Relaxed structures: Im-3m Nb(110) on Fm-3m NaF(100)

7 cells of Nb(110) on 5 of NaF(100), with [1-10] along [001]; the film is strained by −1.4% and −2.4% in the plane and +3.3% along its normal. The learned potential PET-MAD placed the film on the substrate, for up to three pairs of terminations. DFT then relaxed up to 6 Å on each side of the interface, with the rest of the substrate held and the rest of the film rigid, and the same atoms of each slab alone.

The interface (F40Na40Nb35), relaxed in r2SCAN+rVV10:
115
Lattice="3.2144 3.2144 0 -9.6432 6.4288 0 0 0 43.2" pbc="T T F"
Na -1.607 1.605 7.412
F -3.212 3.213 7.375
F 0.002 3.213 7.375
Na -4.821 4.819 7.412
Na -1.607 4.819 7.412
F -9.641 6.427 7.375
F -6.427 6.427 7.375
F -3.212 6.427 7.375
Na -8.035 8.033 7.412
Na -4.821 8.033 7.412
F -1.6 1.611 9.692
Na -3.209 3.217 9.686
Na 0.006 3.217 9.686
F -4.814 4.825 9.692
F -1.6 4.825 9.692
Na -9.637 6.432 9.686
Na -6.423 6.432 9.686
Na -3.209 6.432 9.686
F -8.028 8.04 9.692
F -4.814 8.04 9.692
F 0 0 11.98
Na -1.607 1.607 11.98
Na 1.607 1.607 11.98
F -3.214 3.214 11.98
F 0 3.214 11.98
Na -4.822 4.822 11.98
Na -1.607 4.822 11.98
F -6.429 6.429 11.98
F -3.214 6.429 11.98
Na -4.822 8.036 11.98
Na 0 0 14.253
F -1.607 1.607 14.253
F 1.607 1.607 14.253
Na -3.214 3.214 14.253
Na 0 3.214 14.253
F -4.822 4.822 14.253
F -1.607 4.822 14.253
Na -6.429 6.429 14.253
Na -3.214 6.429 14.253
F -4.822 8.036 14.253
F 0 0 16.526
Na -1.607 1.607 16.526
Na 1.607 1.607 16.526
F -3.214 3.214 16.526
F 0 3.214 16.526
Na -4.822 4.822 16.526
Na -1.607 4.822 16.526
F -6.429 6.429 16.526
F -3.214 6.429 16.526
Na -4.822 8.036 16.526
F -1.607 1.607 18.825
F 1.597 1.618 18.83
Na -3.216 3.216 18.828
Na 0 3.214 18.831
F -4.815 4.816 18.797
F -1.597 4.811 18.831
Na -9.641 6.427 18.828
Na -6.429 6.43 18.807
Na -3.214 6.428 18.808
F -4.828 8.042 18.797
Na -1.607 1.607 21.078
Na -4.825 4.827 21.077
Na -1.617 4.832 21.136
F -6.439 6.44 21.058
F -3.203 6.418 21.059
Na -8.025 8.026 21.134
Na -4.816 8.031 21.076
F -0.04 0.041 21.151
F -3.173 3.173 21.152
F 0 3.214 21.196
F -4.826 4.829 23.274
F -4.815 8.03 23.273
F 1.55 1.665 23.359
F -1.549 4.763 23.361
Na -6.427 6.428 23.403
Na -3.214 6.431 23.404
Na 0 3.214 23.491
Na -3.277 3.278 23.48
Na -6.364 9.58 23.48
F -1.608 1.607 24.116
Nb -1.611 1.606 26.276
Nb 1.167 2.044 26.649
Nb -1.179 4.381 26.648
Nb -3.929 3.915 26.806
Nb -6.222 6.19 26.848
Nb -3.447 6.651 26.848
Nb -5.733 8.933 26.807
Nb -0.008 3.211 28.918
Nb -0.489 0.474 28.967
Nb -2.742 2.732 28.966
Nb -5.049 5.037 29.106
Nb -2.282 5.486 29.087
Nb -7.38 7.361 29.087
Nb -4.615 7.808 29.106
Nb -1.617 1.602 31.438
Nb 1.138 2.061 31.438
Nb -3.913 3.898 31.438
Nb -1.158 4.357 31.438
Nb -6.209 6.194 31.438
Nb -3.454 6.654 31.438
Nb -5.75 8.95 31.438
Nb -0.471 0.457 33.845
Nb -2.767 2.753 33.845
Nb -0.011 3.213 33.845
Nb -5.063 5.049 33.845
Nb -2.307 5.509 33.845
Nb -7.359 7.345 33.845
Nb -4.603 7.805 33.845
Nb -1.621 1.607 36.13
Nb 1.134 2.066 36.13
Nb -3.917 3.903 36.13
Nb -1.162 4.362 36.13
Nb -6.213 6.199 36.13
Nb -3.458 6.658 36.13
Nb -5.754 8.954 36.13

The strained slab of Im-3m Nb(110) alone (Nb35), relaxed in r2SCAN+rVV10:
35
Lattice="3.2144 3.2144 0 -9.6432 6.4288 0 0 0 22.4" pbc="T T F"
Nb -1.614 1.606 6.499
Nb 1.141 2.066 6.498
Nb -3.909 3.902 6.499
Nb -1.154 4.361 6.498
Nb -6.206 6.198 6.498
Nb -3.451 6.658 6.498
Nb -5.748 8.953 6.499
Nb -0.464 0.456 8.804
Nb -2.76 2.752 8.804
Nb -0.005 3.211 8.804
Nb -5.056 5.048 8.804
Nb -2.301 5.507 8.804
Nb -7.352 7.344 8.804
Nb -4.597 7.803 8.804
Nb -1.609 1.603 11.197
Nb 1.146 2.062 11.197
Nb -3.905 3.899 11.197
Nb -1.15 4.358 11.197
Nb -6.201 6.195 11.197
Nb -3.446 6.654 11.197
Nb -5.742 8.95 11.197
Nb -0.463 0.458 13.604
Nb -2.759 2.754 13.604
Nb -0.004 3.213 13.604
Nb -5.055 5.05 13.604
Nb -2.3 5.509 13.604
Nb -7.351 7.346 13.604
Nb -4.596 7.805 13.604
Nb -1.613 1.607 15.889
Nb 1.142 2.066 15.889
Nb -3.909 3.903 15.889
Nb -1.154 4.362 15.889
Nb -6.205 6.199 15.889
Nb -3.45 6.658 15.889
Nb -5.746 8.954 15.889
